Relaxed structures from a DFT study of an interstitial O2 molecule in amorphous In-Ga-Zn oxide (In:Ga:Zn = 10:1:1)

They can include metastable forms and reference structures, such as a clean host or a free molecule. Learned potentials proposed many of the starting structures, and made any amorphous part.

A periodic cell (Ga6In60O107Zn6, net moment 2 μB), relaxed in r2SCAN:
179
Lattice="13.2396 0 0 0 13.2396 0 0 0 13.2396" pbc="T T T"
O 9.716 10.261 0.046
In 11.833 10.658 0.006
O 4.967 7.87 0.407
In 6.221 9.717 0.411
O 9.361 1.708 0.457
O 0.906 3.357 0.48
In 8.436 3.623 0.451
Zn 9.129 12.103 0.45
In 0.838 7.932 0.554
In 2.141 11.427 0.64
O 7.05 11.747 0.619
O 6.078 1.066 0.735
O 11.392 12.56 0.715
O 8.037 5.837 0.859
O 3.417 2.774 0.985
In 6.048 6.086 1.042
O 1.55 0.323 1.142
O 2.518 6.698 1.082
In 11.124 5.558 1.248
O 6.456 3.775 1.365
In 9.432 8.493 1.35
O 2.287 9.441 1.444
O 3.925 12.316 1.358
O 0.235 11.051 1.55
O 11.995 1.723 1.728
In 3.244 4.796 1.653
O 7.462 8.697 1.711
In 12.937 13.045 2.124
O 9.636 3.99 2.21
In 7.035 0.001 2.299
In 3.806 8.162 2.326
O 5.106 10.023 2.294
In 3.051 1.283 2.393
In 0.138 3.256 2.371
O 9.084 12.685 2.41
In 9.895 1.806 2.522
O 0.027 7.833 2.545
O 10.674 9.715 2.519
O 4.788 5.91 2.725
O 10.242 6.903 2.654
O 12.226 4.828 3.003
Ga 6.433 3.04 3.077
O 1.808 4.676 3.14
Ga 4.347 11.587 3.067
O 7.794 1.788 3.209
In 1.02 9.738 3.18
O 4.804 2.297 3.449
In 8.791 5.505 3.402
Zn 6.579 9.038 3.396
O 1.367 2.044 3.581
In 9.502 11.007 3.564
In 11.559 8.233 3.777
O 5.876 12.448 3.916
O 3.368 13.181 3.861
In 0.959 6.445 3.966
O 2.32 8.053 3.982
O 2.861 10.706 3.962
O 7.661 7.11 4.059
O 0.177 12.769 4.124
O 4.997 8.181 4.199
O 10.852 1.595 4.338
O 7.021 4.385 4.258
O 7.852 10.075 4.45
In 5.73 6.226 4.674
O 12.845 9.785 4.684
In 1.986 3.546 5.006
In 4.865 0.979 5.069
O 12.354 6.709 5.093
In 12.825 1.254 5.175
In 11.663 4.716 5.192
O 10.465 11.806 5.182
In 2.012 12.279 5.224
O 9.601 4.788 5.263
O 10.349 8.749 5.45
In 3.504 9.178 5.403
O 13.116 3.288 5.552
In 9.814 0.474 5.713
O 1.772 5.466 5.756
In 8.376 8.14 5.786
In 6.97 11.302 5.948
In 7.997 3.616 6.039
O 7.904 13.083 6.024
O 4.702 5.011 6.093
O 3.274 2.425 6.156
O 6.274 2.191 6.265
O 5.141 10.341 6.262
In 11.468 10.405 6.257
O 1.179 8.17 6.37
O 6.553 7.181 6.455
O 3.767 13.103 6.452
O 0.927 0.289 6.636
O 2.421 10.694 6.664
Zn 11.488 7.459 6.841
O 11.569 0.679 6.925
O 9.106 2.102 6.976
In 3.207 6.021 7.142
O 3.824 7.96 7.135
O 0.945 7.324 7.213
O 7.703 9.694 7.17
In 4.857 3.311 7.382
O 11.558 5.48 7.448
O 12.443 9.112 7.536
O 9.551 7.435 7.614
In 5.719 8.794 7.661
In 7.347 0.883 7.81
In 2.516 1.049 7.811
In 4.184 11.564 7.785
O 7.747 4.653 7.935
Zn 1.163 10.012 7.903
Zn 6.44 6.072 8.002
O 6.287 12.29 8.1
Ga 12.867 13.207 8.105
O 10.443 10.789 8.359
In 9.632 5.53 8.507
In 10.568 1.971 8.563
In 13.118 4.813 8.624
O 0.085 11.459 8.706
O 12.615 2.834 8.762
O 1.899 5.522 8.815
In 8.954 9.169 8.773
O 3.418 2.614 8.853
O 4.948 5.008 8.855
O 6.175 2.201 9.005
O 7.012 7.813 9.055
O 4.901 10.102 9.247
O 3.551 12.955 9.222
O 0.953 0.689 9.306
O 8.823 0.661 9.389
O 2.066 9.277 9.43
In 12.038 9.715 9.543
O 11.615 0.399 9.55
O 9.846 3.649 9.55
O 12.897 7.784 9.953
In 10.117 12.182 9.979
In 6.575 3.937 10.136
In 6.352 11.412 10.06
In 4.575 1.245 10.213
In 3.143 4.253 10.184
In 1.672 7.396 10.216
O 8.305 10.766 10.204
Ga 13.167 1.95 10.363
O 10.286 8.811 10.431
O 10.031 6.072 10.526
O 12.478 5.126 10.629
In 0.642 12.219 10.687
O 4.169 7.614 10.879
In 6.15 7.555 10.877
O 1.456 3.023 11.014
Ga 10.817 4.233 11.03
In 3.418 9.774 10.971
O 6.254 0.025 11.077
O 4.763 3.261 11.144
O 11.992 11.214 11.105
O 6.996 5.67 11.163
In 8.102 1.047 11.402
O 11.723 2.624 11.492
O 2.284 5.702 11.492
In 11.643 7.302 11.527
Zn 8.994 9.626 11.661
O 2.144 11.321 11.807
O 0.165 0.675 11.893
O 7.41 2.916 11.877
O 9.617 12.989 11.912
O 5.17 10.675 11.967
In 8.704 6.364 12.141
O 2.175 8.282 12.134
O 7.549 8.382 12.144
O 3.773 0.896 12.153
In 0.559 4.638 12.182
Ga 3.502 6.892 12.605
In 1.889 1.696 12.748
O 10.106 4.573 12.735
O 12.576 8.86 12.732
In 11.303 1.108 12.858
In 5.224 12.686 12.94
In 5.231 2.806 13.127
O 4.484 5.228 13.15
O 12.781 6.132 13.235
O 10.271 7.277 13.15

A periodic cell (Ga6In60O107Zn6, net moment 2 μB), relaxed in HSE06:
179
Lattice="13.2396 0 0 0 13.2396 0 0 0 13.2396" pbc="T T T"
O 9.737 10.262 0.04
In 8.426 3.611 0.441
In 6.212 9.719 0.427
Zn 9.111 12.092 0.433
O 9.378 1.718 0.497
O 0.887 3.347 0.453
O 4.974 7.873 0.469
In 0.836 7.93 0.568
In 2.124 11.429 0.625
O 7.026 11.746 0.592
O 6.041 1.046 0.732
O 11.421 12.575 0.687
O 8.005 5.82 0.813
O 3.406 2.8 1.005
O 1.558 0.343 1.143
In 6.037 6.071 1.059
O 2.528 6.713 1.105
In 11.11 5.547 1.233
In 9.441 8.493 1.344
O 3.905 12.279 1.323
O 6.455 3.748 1.353
O 2.271 9.455 1.446
O 0.238 11.073 1.55
O 12 1.725 1.739
In 3.259 4.817 1.682
O 7.494 8.763 1.724
In 12.946 13.06 2.112
O 9.595 3.999 2.204
In 7.038 0.006 2.272
In 0.145 3.261 2.345
In 3.799 8.207 2.325
O 5.106 10.036 2.306
In 3.032 1.318 2.405
O 9.055 12.636 2.393
In 9.897 1.846 2.538
O 10.243 6.889 2.639
O 0.045 7.834 2.554
O 10.634 9.691 2.555
O 4.823 5.848 2.752
O 12.181 4.778 2.963
Ga 4.339 11.61 3.043
Ga 6.444 3.045 3.078
O 1.789 4.701 3.133
O 7.794 1.78 3.185
In 1.016 9.754 3.176
In 8.811 5.5 3.427
Zn 6.58 9.054 3.403
O 4.814 2.307 3.46
O 1.374 2.083 3.566
In 9.469 10.996 3.567
In 11.562 8.213 3.763
O 3.362 13.199 3.839
O 5.86 12.487 3.862
In 1.002 6.477 3.97
O 2.33 8.093 3.984
O 2.861 10.727 3.962
O 7.678 7.09 4.082
O 0.196 12.803 4.111
O 4.995 8.166 4.176
O 10.838 1.527 4.331
O 7.045 4.369 4.274
O 7.847 10.07 4.493
O 12.819 9.786 4.643
In 5.747 6.227 4.682
In 4.895 0.966 5.04
In 1.963 3.559 5.004
O 12.383 6.692 5.064
In 12.812 1.249 5.176
O 9.639 4.745 5.241
In 11.686 4.722 5.152
O 10.416 11.757 5.213
In 2.027 12.302 5.216
In 3.532 9.203 5.388
O 13.104 3.28 5.529
O 10.358 8.685 5.458
In 9.817 0.441 5.73
O 1.801 5.482 5.737
In 8.372 8.135 5.807
In 8.023 3.609 6.042
In 7.017 11.282 6.019
O 7.899 13.081 6.026
O 4.744 5.041 6.143
O 3.246 2.468 6.175
In 11.475 10.362 6.218
O 6.267 2.186 6.283
O 5.166 10.347 6.267
O 1.148 8.129 6.359
O 3.78 13.132 6.427
O 6.542 7.208 6.452
O 0.936 0.293 6.631
O 2.442 10.713 6.657
Zn 11.465 7.451 6.841
O 11.58 0.668 6.913
O 9.114 2.082 6.973
In 3.209 6.028 7.131
O 3.816 7.964 7.105
O 0.936 7.369 7.249
O 7.71 9.676 7.201
In 4.854 3.31 7.38
O 11.574 5.498 7.46
O 12.427 9.117 7.533
O 9.532 7.435 7.642
In 5.698 8.793 7.668
In 7.34 0.892 7.805
In 2.517 1.067 7.796
In 4.21 11.597 7.759
O 7.796 4.676 7.878
Zn 6.457 6.056 7.981
Zn 1.23 10.063 7.956
O 6.307 12.289 8.101
Ga 12.875 13.208 8.104
O 10.432 10.787 8.39
In 9.65 5.532 8.52
In 10.575 1.97 8.558
In 13.114 4.803 8.634
O 0.092 11.461 8.72
O 12.62 2.829 8.76
O 1.898 5.516 8.799
In 8.959 9.171 8.79
O 3.432 2.611 8.858
O 4.974 4.977 8.879
O 6.185 2.192 9.034
O 6.97 7.811 9.049
O 4.889 10.13 9.231
O 3.564 12.984 9.178
O 0.952 0.691 9.299
O 8.818 0.651 9.367
O 2.101 9.233 9.442
O 11.603 0.39 9.528
O 9.887 3.655 9.534
In 12.021 9.721 9.527
O 12.895 7.815 9.997
In 10.114 12.186 9.984
In 6.345 11.398 10.057
In 4.561 1.243 10.216
In 6.522 3.922 10.175
In 3.132 4.244 10.175
In 1.651 7.392 10.249
O 8.287 10.757 10.215
Ga 13.172 1.954 10.363
O 10.283 8.81 10.437
O 10.052 6.066 10.539
O 12.497 5.109 10.63
In 0.628 12.23 10.691
In 6.166 7.53 10.876
O 4.2 7.644 10.944
O 1.457 3.029 11.012
Ga 10.832 4.23 11.033
In 3.422 9.764 10.982
O 6.228 0.005 11.065
O 7.028 5.66 11.116
O 11.996 11.209 11.098
O 4.737 3.253 11.178
In 8.068 1.033 11.337
O 11.71 2.602 11.484
O 2.294 5.704 11.477
In 11.634 7.329 11.549
Zn 8.982 9.613 11.67
O 2.121 11.307 11.797
O 0.177 0.681 11.88
O 7.42 2.889 11.869
O 9.586 13.013 11.9
O 5.158 10.662 11.969
O 3.758 0.894 12.148
In 8.708 6.347 12.133
O 7.545 8.358 12.148
In 0.576 4.654 12.182
O 2.166 8.267 12.15
Ga 3.509 6.903 12.63
In 1.881 1.695 12.742
O 10.105 4.559 12.737
O 12.559 8.86 12.785
In 11.28 1.13 12.875
In 5.207 12.672 12.932
In 5.207 2.78 13.151
O 4.474 5.251 13.167
O 12.775 6.13 13.229
O 10.255 7.269 13.151
In 11.838 10.678 13.225

A periodic cell (Ga6In60O107Zn6, charge -1, net moment 1 μB), relaxed in r2SCAN:
179
Lattice="13.2396 0 0 0 13.2396 0 0 0 13.2396" pbc="T T T"
O 9.688 10.364 0
In 11.811 10.72 0.065
O 4.962 7.885 0.411
In 6.23 9.718 0.444
Zn 9.097 12.224 0.436
O 1.076 3.553 0.476
In 8.449 3.616 0.468
O 9.406 1.734 0.58
In 0.819 7.972 0.552
In 2.138 11.468 0.7
O 7.062 11.752 0.703
O 11.385 12.64 0.719
O 6.028 1.051 0.926
O 8.004 5.842 0.875
O 3.47 2.764 1.018
In 5.996 6.052 1.001
O 2.473 6.724 1.04
O 1.57 0.394 1.173
In 11.127 5.602 1.232
In 9.441 8.577 1.297
O 6.431 3.784 1.376
O 3.919 12.326 1.409
O 2.265 9.457 1.483
In 3.153 4.797 1.565
O 0.232 11.119 1.583
O 12.054 1.809 1.725
O 7.488 8.735 1.732
In 12.944 13.12 2.134
O 9.664 4.057 2.198
In 0.19 3.329 2.334
In 3.776 8.145 2.339
O 5.086 10.025 2.312
In 7.083 0.002 2.414
O 10.711 9.795 2.434
In 3.071 1.315 2.452
O 13.225 7.864 2.528
O 9.104 12.679 2.469
In 9.935 1.883 2.58
O 10.217 6.966 2.607
O 4.726 5.947 2.68
O 12.271 4.903 2.991
Ga 6.412 3.048 3.085
Ga 4.345 11.595 3.104
O 1.827 4.732 3.152
In 1.005 9.759 3.202
O 7.814 1.845 3.289
In 8.736 5.575 3.323
Zn 6.555 9.041 3.402
O 4.803 2.313 3.537
O 1.369 2.11 3.589
In 9.505 10.96 3.618
In 11.512 8.297 3.751
In 0.851 6.477 3.935
O 3.353 13.201 3.916
O 7.614 7.151 4.049
O 2.253 8.068 4.042
O 2.85 10.729 3.979
O 5.85 12.462 3.984
O 0.187 12.817 4.136
O 4.955 8.193 4.208
O 6.953 4.423 4.263
O 10.886 1.665 4.374
O 7.771 10.139 4.438
In 5.674 6.242 4.655
O 12.823 9.812 4.672
In 1.953 3.632 5.023
In 4.846 0.979 5.133
O 9.562 4.807 5.139
O 12.216 6.765 5.075
In 12.854 1.287 5.207
In 11.617 4.72 5.189
O 10.503 11.874 5.161
O 10.214 8.999 5.269
In 1.996 12.281 5.259
In 3.473 9.196 5.413
O 13.1 3.314 5.594
In 9.82 0.501 5.705
O 1.509 5.552 5.735
In 8.389 8.141 5.772
In 8.015 3.651 5.993
O 4.439 5.102 5.965
In 6.941 11.334 5.965
O 7.881 13.129 5.968
O 3.191 2.434 6.158
In 11.468 10.446 6.239
O 5.128 10.341 6.287
O 6.214 2.258 6.409
O 6.561 7.149 6.45
O 3.77 13.084 6.512
O 0.947 0.306 6.667
O 2.391 10.666 6.676
O 11.578 0.67 6.948
O 9.117 2.139 6.931
Zn 11.657 7.414 6.877
In 2.971 6.157 7.045
O 3.837 7.996 7.136
O 7.712 9.692 7.159
In 4.711 3.471 7.258
O 11.476 5.249 7.375
O 9.691 7.473 7.54
O 12.493 9.168 7.478
In 5.75 8.774 7.644
In 7.365 0.905 7.769
O 0.239 6.806 7.79
Zn 1.142 9.844 7.846
In 4.153 11.504 7.83
In 2.564 1.02 7.866
O 7.853 4.687 7.857
O 1.352 7.525 7.932
Zn 6.533 6.073 8.029
O 6.291 12.312 8.088
Ga 12.899 13.212 8.132
O 10.476 10.818 8.342
In 10.601 1.975 8.526
In 13.21 4.681 8.464
O 2.097 4.868 8.482
In 9.691 5.512 8.479
In 9.009 9.185 8.732
O 0.112 11.462 8.715
O 12.626 2.754 8.775
O 5.141 4.911 8.834
O 3.701 2.456 8.85
O 7.076 7.801 9.046
O 8.955 0.559 9.209
O 1.02 0.679 9.328
O 4.983 10.065 9.267
O 3.589 12.862 9.31
O 6.586 2.002 9.418
O 2.079 9.535 9.539
In 12.053 9.797 9.518
O 11.688 0.438 9.611
O 9.824 3.584 9.616
In 6.401 11.407 10.041
In 10.184 12.204 10.027
In 3.167 4.164 10.137
O 12.921 7.958 10.075
In 6.558 3.948 10.204
O 8.353 10.786 10.171
In 4.681 1.157 10.258
In 1.695 7.606 10.252
Ga 13.177 1.907 10.387
O 10.3 8.841 10.407
O 12.508 5.136 10.482
O 10.037 6.085 10.499
In 0.696 12.204 10.695
In 6.167 7.612 10.863
O 4.182 7.69 10.874
O 1.51 3 11.015
Ga 10.862 4.263 11.003
In 3.483 9.879 11.037
In 8.043 1.157 11.053
O 11.992 11.256 11.137
O 4.762 3.253 11.173
O 6.962 5.705 11.205
O 6.297 13.172 11.164
O 2.251 5.788 11.277
In 11.618 7.362 11.528
O 11.843 2.721 11.582
Zn 9 9.646 11.637
O 0.22 0.682 11.914
O 2.184 11.387 11.884
O 9.559 13.167 11.87
O 7.388 2.905 11.978
O 5.212 10.683 12.014
In 0.558 4.672 12.067
In 8.698 6.348 12.14
O 7.561 8.409 12.147
O 3.861 0.915 12.211
O 2.205 8.362 12.178
Ga 3.5 6.938 12.575
O 10.096 4.599 12.709
In 1.939 1.734 12.77
O 12.522 8.904 12.812
In 11.268 1.176 12.862
In 5.284 12.678 13.035
In 5.266 2.722 13.142
O 4.407 5.27 13.087
O 10.237 7.311 13.123
O 12.754 6.151 13.153

A periodic cell (Ga6In60O107Zn6, charge -1, net moment 1 μB), relaxed in HSE06:
179
Lattice="13.2396 0 0 0 13.2396 0 0 0 13.2396" pbc="T T T"
O 9.72 10.354 0.018
In 11.828 10.748 0.016
O 1.021 3.507 0.436
Zn 9.06 12.197 0.398
In 8.431 3.619 0.457
O 4.971 7.897 0.477
In 6.215 9.729 0.463
O 9.404 1.753 0.591
In 0.822 7.971 0.575
In 2.125 11.463 0.677
O 7.03 11.759 0.664
O 11.423 12.651 0.691
O 7.982 5.838 0.83
O 5.991 1.044 0.884
O 3.455 2.805 1.028
In 5.998 6.058 1.027
O 2.49 6.739 1.071
O 1.584 0.403 1.16
In 11.12 5.588 1.222
In 9.448 8.562 1.308
O 6.427 3.773 1.37
O 3.907 12.285 1.368
O 2.259 9.47 1.493
In 3.197 4.83 1.613
O 0.239 11.134 1.576
O 12.045 1.805 1.734
O 7.516 8.81 1.751
In 12.962 13.136 2.114
O 9.613 4.06 2.192
In 0.187 3.331 2.306
O 5.096 10.037 2.334
In 7.061 0.032 2.363
In 3.058 1.348 2.445
In 3.781 8.187 2.351
O 9.06 12.665 2.412
O 0.008 7.866 2.546
O 10.641 9.754 2.521
In 9.928 1.924 2.583
O 10.224 6.945 2.603
O 4.763 5.917 2.711
O 12.223 4.852 2.946
Ga 6.424 3.066 3.091
O 1.803 4.748 3.13
Ga 4.342 11.615 3.079
In 1.006 9.777 3.201
O 7.807 1.841 3.253
In 8.765 5.567 3.361
Zn 6.572 9.058 3.425
O 4.819 2.318 3.534
O 1.38 2.134 3.551
In 9.445 11.007 3.569
In 11.521 8.268 3.753
In 0.907 6.504 3.947
O 5.851 12.493 3.922
O 3.357 13.219 3.882
O 2.272 8.106 4.045
O 2.855 10.749 3.982
O 7.645 7.134 4.078
O 0.204 12.838 4.116
O 4.965 8.189 4.201
O 6.979 4.415 4.285
O 10.86 1.554 4.35
O 7.82 10.104 4.504
O 12.804 9.818 4.64
In 5.698 6.252 4.676
In 1.928 3.62 5.002
In 4.881 0.964 5.095
O 9.602 4.746 5.121
O 12.278 6.737 5.052
In 12.828 1.266 5.202
In 11.648 4.732 5.18
O 10.403 11.793 5.198
In 2.017 12.307 5.244
O 10.322 8.789 5.423
In 3.498 9.22 5.41
O 13.086 3.289 5.536
In 9.815 0.46 5.729
O 1.572 5.539 5.703
In 8.392 8.133 5.813
In 8.043 3.643 6.005
O 4.498 5.132 6.014
In 7.002 11.305 6.04
O 7.87 13.121 5.981
O 3.177 2.469 6.158
In 11.471 10.414 6.213
O 5.161 10.349 6.292
O 6.217 2.246 6.41
O 6.563 7.177 6.461
O 3.786 13.114 6.479
O 0.954 0.308 6.65
O 2.417 10.693 6.671
Zn 11.582 7.461 6.824
O 11.584 0.641 6.931
O 9.123 2.113 6.935
In 2.981 6.151 7.045
O 3.828 7.997 7.11
In 4.721 3.464 7.245
O 7.724 9.675 7.203
O 11.475 5.247 7.364
O 12.503 9.204 7.485
O 9.652 7.453 7.627
In 5.725 8.774 7.659
In 7.358 0.913 7.776
In 2.565 1.042 7.839
O 7.891 4.708 7.816
O 0.207 6.821 7.759
In 4.179 11.542 7.801
O 1.293 7.512 7.895
Zn 1.173 9.872 7.862
Zn 6.551 6.064 8.025
O 6.313 12.309 8.094
Ga 12.91 13.211 8.127
O 10.464 10.814 8.379
In 10.601 1.973 8.532
In 13.188 4.692 8.478
O 2.071 4.907 8.492
In 9.712 5.501 8.502
O 0.134 11.47 8.734
O 3.693 2.472 8.839
O 12.617 2.758 8.761
O 5.159 4.886 8.832
In 9.012 9.181 8.77
O 7.02 7.809 9.054
O 8.94 0.571 9.222
O 1.018 0.696 9.303
O 4.964 10.101 9.25
O 3.595 12.902 9.256
O 6.564 2.001 9.423
O 2.114 9.464 9.533
In 12.048 9.804 9.511
O 11.675 0.426 9.579
O 9.854 3.596 9.604
In 6.395 11.397 10.04
In 10.174 12.213 10.023
In 3.144 4.159 10.118
O 12.912 7.982 10.112
In 6.514 3.933 10.23
O 8.334 10.777 10.195
In 4.656 1.169 10.251
In 1.663 7.602 10.295
Ga 13.177 1.919 10.376
O 10.301 8.851 10.434
O 12.529 5.105 10.491
O 10.072 6.079 10.524
In 0.695 12.225 10.687
In 6.184 7.584 10.881
O 4.216 7.719 10.945
O 1.502 3.014 11.004
Ga 10.875 4.256 11.014
In 3.484 9.865 11.03
In 8.008 1.141 11.052
O 12.001 11.262 11.123
O 6.263 13.163 11.142
O 4.729 3.263 11.19
O 7.009 5.694 11.151
O 2.262 5.795 11.271
O 11.806 2.675 11.557
In 11.613 7.395 11.559
Zn 8.99 9.639 11.662
O 0.24 0.687 11.884
O 2.164 11.367 11.864
O 9.53 13.165 11.864
O 7.379 2.889 11.973
O 5.196 10.67 12.016
In 0.583 4.695 12.071
In 8.713 6.335 12.133
O 3.835 0.924 12.194
O 2.197 8.35 12.201
O 7.562 8.387 12.162
Ga 3.512 6.96 12.61
O 10.103 4.585 12.72
In 1.921 1.738 12.754
In 11.239 1.191 12.88
O 12.514 8.908 12.867
In 5.252 12.672 13.006
O 4.416 5.302 13.113
O 12.757 6.158 13.149
O 10.23 7.302 13.136
In 5.239 2.727 13.152

A periodic cell (Ga6In60O107Zn6, charge -2), relaxed in r2SCAN:
179
Lattice="13.2396 0 0 0 13.2396 0 0 0 13.2396" pbc="T T T"
In 11.809 10.742 0.078
O 4.962 7.887 0.412
In 6.238 9.715 0.447
O 1.079 3.559 0.455
In 8.446 3.611 0.471
In 0.819 7.98 0.536
Zn 9.094 12.234 0.454
O 9.402 1.727 0.589
In 2.138 11.483 0.72
O 7.066 11.754 0.719
O 11.383 12.654 0.736
O 6.032 1.047 0.946
O 7.995 5.838 0.883
O 3.47 2.757 1.01
In 5.985 6.049 0.988
O 2.468 6.726 1.016
O 1.568 0.404 1.172
In 11.13 5.606 1.226
In 9.464 8.598 1.287
O 6.421 3.78 1.371
O 3.919 12.347 1.428
In 3.148 4.796 1.537
O 2.265 9.462 1.474
O 0.239 11.136 1.604
O 12.053 1.819 1.725
O 7.507 8.744 1.731
In 12.947 13.135 2.147
O 9.664 4.058 2.19
In 0.196 3.335 2.319
In 3.776 8.145 2.328
O 5.085 10.034 2.31
In 3.078 1.307 2.449
O 10.727 9.811 2.426
In 7.088 13.235 2.44
O 13.224 7.863 2.523
O 9.107 12.671 2.496
In 9.931 1.884 2.587
O 10.217 6.973 2.598
O 4.718 5.946 2.67
O 12.273 4.908 2.981
Ga 6.4 3.047 3.084
O 1.821 4.717 3.11
Ga 4.345 11.599 3.116
In 1.006 9.751 3.199
O 7.81 1.853 3.296
In 8.723 5.584 3.299
Zn 6.564 9.042 3.4
O 4.794 2.31 3.539
O 1.368 2.104 3.572
In 9.517 10.938 3.656
In 11.51 8.296 3.753
In 0.84 6.465 3.902
O 3.337 13.204 3.933
O 7.614 7.158 4.046
O 2.258 8.064 4.025
O 2.85 10.726 3.98
O 5.835 12.478 3.999
O 0.185 12.816 4.145
O 4.96 8.194 4.195
O 6.933 4.43 4.256
O 10.884 1.66 4.375
O 7.737 10.178 4.426
In 5.658 6.244 4.66
O 12.829 9.801 4.674
In 1.956 3.625 5.003
O 9.548 4.793 5.1
O 12.199 6.765 5.077
In 4.814 0.992 5.156
In 12.854 1.286 5.212
In 11.607 4.718 5.193
O 10.166 9.079 5.194
O 10.535 11.885 5.175
In 1.987 12.266 5.272
In 3.479 9.188 5.407
O 13.101 3.309 5.572
In 9.825 0.499 5.716
O 1.512 5.538 5.652
In 8.412 8.126 5.775
In 8.006 3.655 5.982
O 4.411 5.146 5.987
In 6.926 11.346 5.974
O 7.885 13.133 5.969
O 3.194 2.415 6.137
In 11.477 10.426 6.244
O 5.122 10.346 6.295
O 6.193 2.278 6.42
O 6.582 7.141 6.443
O 3.758 13.057 6.53
O 0.944 0.307 6.671
O 2.372 10.639 6.673
O 9.111 2.146 6.927
O 11.58 0.69 6.955
In 2.865 6.201 7.034
Zn 11.807 7.345 6.951
O 3.861 7.998 7.119
O 7.721 9.69 7.15
In 4.664 3.506 7.252
O 11.427 5.144 7.358
O 9.741 7.485 7.512
O 12.514 9.161 7.483
In 5.763 8.767 7.633
In 7.36 0.921 7.762
O 7.86 4.696 7.838
Zn 1.165 9.739 7.848
In 2.568 1.007 7.874
O 0.16 6.679 7.922
In 4.114 11.462 7.854
Zn 6.515 6.058 8.013
O 1.392 7.446 8.045
O 6.281 12.329 8.082
Ga 12.896 13.211 8.136
O 10.482 10.822 8.332
O 2.158 4.707 8.377
In 13.234 4.669 8.446
In 10.602 1.995 8.524
In 9.691 5.519 8.469
In 9.024 9.179 8.719
O 0.108 11.467 8.711
O 3.741 2.416 8.843
O 12.624 2.758 8.792
O 5.162 4.899 8.852
O 7.099 7.783 9.032
O 8.96 0.555 9.196
O 1.024 0.678 9.327
O 5.028 10.051 9.273
O 3.588 12.835 9.334
O 6.61 1.997 9.438
O 2.132 9.632 9.542
In 12.055 9.824 9.516
O 11.685 0.449 9.61
O 9.798 3.575 9.639
In 6.417 11.421 10.022
In 10.191 12.212 10.027
In 3.17 4.153 10.113
In 6.555 3.946 10.217
In 1.703 7.652 10.191
O 12.957 8.107 10.225
O 8.365 10.796 10.16
In 4.694 1.138 10.26
Ga 13.176 1.9 10.392
O 10.291 8.846 10.401
O 12.491 5.144 10.492
O 10.023 6.091 10.49
In 0.725 12.186 10.682
In 6.178 7.622 10.844
O 4.197 7.704 10.875
In 8.054 1.166 11.039
O 1.515 2.998 11.008
Ga 10.862 4.262 11.002
In 3.494 9.891 11.064
O 4.756 3.241 11.174
O 6.945 5.706 11.227
O 2.253 5.795 11.225
O 11.996 11.276 11.152
O 6.312 13.167 11.173
In 11.612 7.37 11.532
O 11.839 2.715 11.585
Zn 8.999 9.655 11.629
O 0.232 0.674 11.907
O 2.191 11.4 11.912
O 9.562 13.177 11.872
O 7.383 2.899 11.989
In 0.571 4.691 12.046
O 5.218 10.691 12.031
In 8.691 6.342 12.138
O 7.558 8.42 12.142
O 3.874 0.907 12.217
O 2.203 8.362 12.158
Ga 3.491 6.938 12.546
O 10.087 4.598 12.705
In 1.942 1.736 12.761
In 11.266 1.177 12.863
O 12.454 8.893 12.916
In 5.295 12.674 13.048
In 5.268 2.704 13.139
O 4.398 5.274 13.067
O 10.222 7.302 13.117
O 12.756 6.152 13.153
O 9.681 10.381 13.231
